Relaxed crystal structures

LaAuO (P4/nmm), relaxed in r2SCAN+rVV10:
{"group": "P4/nmm", "origin": 2, "cell": {"a": 4.026, "c": 7.515}, "sites": [["La", "2c", 0.25, 0.25, 0.1648], ["Au", "2c", 0.25, 0.25, 0.5869], ["O", "2a", 0.75, 0.25, 0]]}

Rb2Se2O5 (P1), relaxed in r2SCAN+rVV10:
{"group": "P1", "cell": {"a": 4.642, "b": 5.969, "c": 7.261, "alpha": 112.39, "beta": 107.63, "gamma": 89.84}, "sites": [["Rb", "1a", 0, 0, 0], ["Rb", "1a", 0.1984, 0.6644, 0.3666], ["Se", "1a", 0.3701, 0.4513, 0.8209], ["Se", "1a", 0.7364, 0.2076, 0.4526], ["O", "1a", 0.0915, 0.4678, 0.9228], ["O", "1a", 0.1618, 0.2361, 0.5378], ["O", "1a", 0.401, 0.709, 0.7876], ["O", "1a", 0.6696, 0.9091, 0.308], ["O", "1a", 0.6667, 0.334, 0.2776]]}

La4Au2O (Cmce), relaxed in r2SCAN+rVV10:
{"group": "Cmce", "cell": {"a": 7.035, "b": 15.053, "c": 7.085}, "sites": [["La", "8e", 0.25, 0.016, 0.25], ["La", "8f", 0, 0.1823, 0.954], ["Au", "8f", 0, 0.1269, 0.5237], ["O", "4a", 0, 0, 0]]}

La4Au2O (Fd-3m), relaxed in r2SCAN+rVV10:
{"group": "Fd-3m", "origin": 2, "cell": {"a": 14.153}, "sites": [["La", "48f", 0.3073, 0.125, 0.125], ["La", "16d", 0.5, 0.5, 0.5], ["Au", "32e", 0.2769, 0.2769, 0.2769], ["O", "16c", 0, 0, 0]]}
